Cs2GeCl2Br2 (I4/mmm)

Cs2GeCl2Br2 was built from Cs2PbCl2Br2 (I4/mmm; itself a constructed crystal) by replacing Pb by Ge.

Method
The geometry is from r2SCAN (our DFT code, 500 eV cutoff) under symmetry constraints. Single-point runs followed with the hybrid HSE06 (our DFT code). Values from PBEsol (our DFT code) and the machine-learned potential SevenNet-0 follow a separate relaxation.

Computing times, on virtual CPUs of a shared AMD EPYC server
Method | k-points | One run
r2SCAN (our DFT code) | 4×4×4 | 24 s on 1 CPU
PBEsol (our DFT code) | 4×4×4 | 15 s on 1 CPU
rSCAN (GPAW) | 4×4×4 | not given
mBEEF (VASP) | 4×4×4 | not given
HSE06 (our DFT code) | 3×3×3 | 53 s on 1 CPU
SevenNet-0 | n/a | under 1 s on 1 CPU
One run is the wall time to compute the 7-atom cell from scratch, at fixed geometry with those k-points, plus any analysis of its bands, orbitals and charges, which differs between methods.

A machine-learned potential finds that this structure, once disturbed, distorts and gains at least 10 meV per atom. The formation energy's elemental references include the Br2 molecule.

Structure
{"space_group": "I4/mmm (No. 139)", "abc_angstrom": [5.327, 5.327, 17.882], "angles": [90, 90, 90], "sites": [["Cl", "4c", 0, 0.5, 0], ["Br", "4e", 0, 0, 0.1573], ["Cs", "4e", 0, 0, 0.3626], ["Ge", "2a", 0, 0, 0]]}

Ge has 2 Br at 2.81 and 4 Cl at 2.66 Å.

Stability
At 0 K, r2SCAN finds it unstable, with imaginary vibration at the zone centre (down to 163i cm⁻¹), though local-orbital LDA in the program SIESTA finds no imaginary vibration at the zone centre.

Properties
Band gap (eV): r2SCAN gives 1.84, HSE06 gives 2.28, PBEsol gives 1.45
Formation energy (eV/atom): r2SCAN gives −1.653, PBEsol gives −1.527, SevenNet-0 gives −1.537
Volume per atom (Å³): r2SCAN gives 36.25, PBEsol gives 34.81, SevenNet-0 gives 36.58
Bulk modulus (GPa): PBEsol gives 19, SevenNet-0 gives 15
Harmonic-mean electron mass (m_e): r2SCAN gives 0.279, PBEsol gives 0.245
Harmonic-mean hole mass (m_e): r2SCAN gives 0.26, PBEsol gives 0.23

In r2SCAN the gap is direct; the valence edge is mainly Cl p and Ge s; the conduction edge is mainly Ge p.